Relaxed point defects in In6TeW2O18 (P321)

Each is one defect in a periodic cell, named by the atoms that it adds and removes. Nearby atoms may have rearranged, and its site needn't be the most stable one. Unless it was free, the lattice is the bulk crystal's, which may come from another functional.

One O vacancy (In18O53Te3W6), relaxed in r2SCAN:
80
Lattice="8.9117 0 -4.839 -4.4559 7.7178 -4.839 4.4559 7.7178 4.839" pbc="T T T"
O 4.562 4.147 -6.215
O 7.639 4.153 -6.166
O -0.205 6.763 -6.182
O 1.341 9.451 -6.183
O 7.465 9.566 -6.171
O 5.933 12.276 -6.136
O 5.768 6.796 -5.881
O 3.013 7.039 -5.898
O 4.616 9.308 -5.893
In 6.126 4.853 -4.827
In 1.138 7.728 -4.824
Te 4.452 7.715 -4.826
In 6.093 10.598 -4.799
O 7.464 0.66 -3.787
O 2.998 8.394 -3.783
O -3.159 8.652 -3.772
O 9.072 13.857 -3.778
O 4.632 6.149 -3.727
O 5.74 8.651 -3.73
O 8.751 8.713 -3.566
O 5.955 3.171 -3.54
O 3.221 3.56 -3.546
O 8.986 3.57 -3.47
O -1.432 5.869 -3.472
O 1.294 6.001 -3.496
O -0.231 8.713 -3.503
O 1.468 10.813 -3.496
O 4.512 11.307 -3.498
O 7.679 11.255 -3.541
O 5.802 13.736 -3.499
O 7.484 5.864 -3.443
W 4.474 2.585 -2.454
In 7.135 7.729 -2.483
W 8.959 10.287 -2.456
In 7.61 2.243 -2.418
W -0.028 5.137 -2.373
W 8.949 5.119 -2.369
In 3.103 5.449 -2.449
In -1.855 7.703 -2.422
In 3.137 9.99 -2.415
W -0.04 10.273 -2.377
W 4.45 12.892 -2.407
In 7.609 13.171 -2.436
O 3.07 1.881 -1.367
O 4.599 4.212 -1.408
O 10.29 9.404 -1.409
O 7.528 9.55 -1.39
O 0.073 11.893 -1.373
O 7.654 4.168 -1.292
O 1.457 4.531 -1.3
O -0.211 6.716 -1.296
O 8.642 6.724 -1.293
O 1.306 9.452 -1.321
O 3.17 11.965 -1.343
O 5.926 12.278 -1.338
O 2.975 7.076 -1.169
O 0.154 1.601 -1.073
O 11.929 7.04 -1.088
O 1.309 14.526 -1.085
O 4.556 9.497 -1.03
Te 4.622 7.698 -0.208
In 1.666 2.859 -0.001
In 1.232 7.696 -0.02
In 10.069 7.71 -0.021
In 6.117 10.611 -0.009
In 1.65 12.589 0
In 6.135 4.698 0.074
O 4.726 6.043 0.956
O 3.157 8.25 1.001
O 5.814 8.705 1.042
O 3.193 3.546 1.323
O 7.526 5.9 1.301
O 8.747 8.741 1.3
O 1.507 10.881 1.281
O 1.333 6.014 1.388
O 4.538 11.296 1.356
In 3.229 5.516 2.319
In 3.215 9.899 2.303
In 7.063 7.744 2.382
Te 4.46 7.724 4.823
